Relaxed surfaces of NOY3Se3Mg (P21/m)

Miller indices refer to the conventional cell with roughly a = 6.8 Å, b = 3.9 Å, c = 13.6 Å, beta = 99.5°. A slab's termination, or an adsorbate's site, needn't be the most stable one. Unless it was free, the lattice is the bulk crystal's, which may come from another functional.

A (112) slab (8 Mg, 8 N, 8 O, 24 Se and 24 Y atoms), relaxed in r2SCAN+rVV10 with the first 32 atoms held:
72
Lattice="7.7935 0 0 1.9103 15.923 0 0 0 26.0791" pbc="T T F"
Se 1.858 11.075 11.198
Se 5.823 11.104 11.261
Y 3.826 9.202 11.44
Y 3.816 13.646 11.379
Y 7.774 13.677 11.439
Se 1.851 7.087 11.51
Mg 7.762 9.299 11.522
Mg 7.767 4.933 11.624
Se 5.885 7.145 11.635
Y 7.755 0.555 11.707
Y 3.909 5.03 11.705
Y 3.919 0.586 11.766
Se 1.913 3.128 11.885
Se 5.877 3.158 11.947
N 7.691 15.636 12.512
O 3.914 15.584 12.561
O 3.764 12.881 13.518
N 7.779 12.828 13.567
Se 7.683 9.384 14.132
Se 3.854 9.413 14.195
Y 1.848 11.955 14.313
Se 7.676 5.396 14.444
Y 1.858 7.512 14.374
Y 5.806 11.986 14.372
Mg 5.793 7.608 14.456
Mg 5.799 3.242 14.557
Y 1.94 3.339 14.639
Se 3.916 5.455 14.569
Y 7.696 14.787 14.641
Y 3.861 14.819 14.7
Se 7.738 1.437 14.818
Se 3.909 1.467 14.881
N 1.985 0.343 7.909
O 5.793 0.395 7.894
Se 7.717 12.876 8.035
Se 3.825 12.771 8.108
Se 3.872 8.767 8.53
Y 5.818 11.026 8.505
Y 1.928 15.376 8.509
Y 5.778 15.35 8.47
Se 7.885 8.882 8.581
Mg 1.824 11.317 8.657
Se 3.899 4.922 8.84
Se 7.883 4.903 8.822
Y 5.946 6.875 8.848
Y 1.917 2.164 8.927
Mg 1.946 6.826 8.852
Y 5.878 2.206 8.952
O 3.947 1.418 9.729
N 7.751 1.464 9.68
N 1.946 14.517 10.64
O 5.738 14.579 10.6
N 5.731 13.948 15.439
O 1.939 13.885 15.479
O 1.82 11.123 16.35
N 5.81 11.078 16.4
Y 7.683 10.335 17.128
Mg 3.821 5.715 17.227
Y 7.614 5.667 17.232
Se 1.868 7.62 17.239
Y 3.85 10.378 17.152
Se 5.677 7.638 17.257
Mg 3.943 1.224 17.422
Se 5.675 3.659 17.498
Se 1.895 3.775 17.549
Y 7.742 1.515 17.574
Y 1.899 13.114 17.609
Y 5.749 13.088 17.57
Se 7.753 15.589 18.044
Se 3.852 15.693 17.971
O 7.767 12.147 18.186
N 3.781 12.199 18.17

A (10-2) slab (4 Mg, 4 N, 4 O, 12 Se and 12 Y atoms), relaxed in r2SCAN+rVV10 with the first 11 atoms held:
36
Lattice="3.9168 0 0 0 17.7267 0 0 0 25.8878" pbc="T T F"
Y 2.938 5.735 10.976
Y 0.979 8.564 11.73
O 2.938 7.572 12.314
Se 2.938 11.075 12.308
Mg 0.979 12.805 12.358
Se 2.938 14.861 12.69
N 2.938 4.682 12.894
Y 0.979 16.981 12.927
Se 2.938 1.202 12.994
Y 0.979 3.709 13.579
Y 2.938 6.36 14.371
N 2.938 8.836 7.869
Y 0.979 8.016 8.389
Y 2.938 10.515 9.182
Se 0.979 13.23 9.528
N 0.979 9.676 9.899
Y 2.938 15.152 9.923
Se 0.979 3.423 10.036
Se 0.979 17.207 10.028
O 0.979 6.734 10.354
Mg 2.938 1.922 10.455
Se 0.979 8.825 14.915
N 0.979 5.374 15.039
Y 2.938 10.767 15.069
Se 0.979 12.942 15.347
O 0.979 2.446 15.489
Se 0.979 16.803 15.798
Y 2.938 1.614 16.012
Mg 2.938 15.048 16.168
Y 0.979 4.373 16.954
O 2.938 3.255 17.28
Mg 0.979 8.161 17.468
Se 2.938 6.591 17.834
Se 2.938 10.414 17.964
Y 0.979 12.489 18.113
Se 2.938 14.344 18.627

A (10-3) slab (6 Mg, 6 N, 6 O, 18 Se and 18 Y atoms), relaxed in r2SCAN+rVV10 with the first 23 atoms held:
54
Lattice="3.9168 0 0 0 22.575 0 0 0 29.0039" pbc="T T F"
Mg 0.979 2.6 12.217
Se 0.979 10.979 12.203
Y 2.938 18.439 12.678
Se 2.938 4.524 13.018
O 0.979 14.388 13.012
N 0.979 17.333 13.119
Y 2.938 13.287 13.349
Y 0.979 6.53 13.741
Se 0.979 20.742 13.83
Y 2.938 0.045 14.348
Se 2.938 8.409 14.259
Y 0.979 15.863 14.739
N 2.938 11.817 14.969
Se 0.979 2.052 15.07
O 2.938 14.763 15.077
Y 0.979 10.711 15.41
Mg 2.938 3.975 15.871
Se 2.938 18.172 15.885
Se 0.979 5.645 16.321
Mg 0.979 19.842 16.335
Y 2.938 13.106 16.796
O 0.979 9.054 17.129
Se 2.938 21.766 17.136
Se 2.938 6.639 7.599
Mg 0.979 8.068 8.35
Se 2.938 10.144 8.827
O 0.979 19.871 9.217
Y 2.938 18.894 9.39
Y 0.979 11.973 9.714
Se 0.979 3.447 9.792
Y 2.938 5.334 9.995
Se 2.938 13.921 10.094
N 2.938 17.232 10.744
Se 0.979 7.408 11.006
Y 0.979 21.222 10.951
O 2.938 20.173 11.155
Y 0.979 16.013 11.297
Mg 2.938 9.291 11.534
Se 2.938 0.783 11.653
Y 2.938 7.869 17.244
N 0.979 11.991 17.319
Se 0.979 15.289 17.992
Y 0.979 1.162 18.131
Se 2.938 3.111 18.427
Y 2.938 17.19 18.402
Y 0.979 10.411 18.8
N 2.938 6.595 18.917
Se 0.979 19.048 19.249
Y 0.979 5.549 19.408
O 2.938 9.672 19.437
Mg 2.938 21.007 19.772
Se 0.979 22.498 20.514
Y 2.938 7.773 20.813
N 0.979 6.864 21.095

A (20-3) slab (8 Mg, 8 N, 8 O, 24 Se and 24 Y atoms), relaxed in r2SCAN+rVV10 with the first 32 atoms held:
72
Lattice="3.9168 0 0 0 31.6598 0 0 0 26.1238" pbc="T T F"
Se 0.979 5.192 11.302
Se 2.938 21.11 11.261
Y 0.979 23.679 11.423
Mg 2.938 3.479 11.54
Y 2.938 7.765 11.457
Y 0.979 19.178 11.517
Se 0.979 1.395 11.553
Mg 0.979 14.965 11.648
Se 2.938 17.049 11.635
Y 0.979 10.679 11.731
Y 2.938 30.926 11.67
Y 2.938 26.425 11.765
Se 2.938 13.252 11.886
Se 0.979 28.994 11.926
O 2.938 9.798 12.471
N 0.979 25.578 12.602
N 2.938 7.043 13.522
O 0.979 22.824 13.652
Se 2.938 3.628 14.197
Se 0.979 19.37 14.238
Y 0.979 6.197 14.359
Y 2.938 21.943 14.393
Y 0.979 1.696 14.453
Se 0.979 15.573 14.489
Mg 2.938 17.657 14.476
Y 2.938 13.444 14.606
Mg 0.979 29.143 14.584
Se 2.938 31.227 14.571
Y 2.938 8.943 14.701
Y 0.979 24.857 14.667
Se 2.938 27.43 14.822
Se 0.979 11.512 14.862
N 2.938 10.313 7.852
Se 0.979 22.858 8.008
O 0.979 26.284 8.047
Se 2.938 6.86 8.2
Y 0.979 9.489 8.489
Y 2.938 25.228 8.544
Se 2.938 2.839 8.566
Y 0.979 5.034 8.599
Se 0.979 18.916 8.584
Mg 2.938 21.405 8.672
Se 0.979 14.918 8.814
Y 2.938 16.883 8.842
Se 2.938 30.738 8.814
Mg 0.979 0.988 8.863
Y 2.938 12.147 8.896
Y 0.979 28.117 9.036
N 0.979 11.429 9.74
O 2.938 27.38 9.674
N 2.938 24.541 10.586
O 0.979 8.623 10.751
O 2.938 23.998 15.373
N 0.979 8.081 15.538
O 0.979 5.242 16.45
N 2.938 21.193 16.384
Y 2.938 4.505 17.087
Y 0.979 20.475 17.227
Se 0.979 1.884 17.31
Y 0.979 15.739 17.282
Se 2.938 17.704 17.31
Mg 2.938 31.634 17.26
Mg 0.979 11.217 17.452
Se 2.938 13.706 17.54
Y 2.938 27.588 17.525
Y 0.979 7.394 17.58
Y 2.938 23.133 17.635
Se 0.979 29.783 17.558
Se 0.979 25.762 17.924
O 2.938 6.338 18.077
Se 2.938 9.764 18.116
N 0.979 22.308 18.272
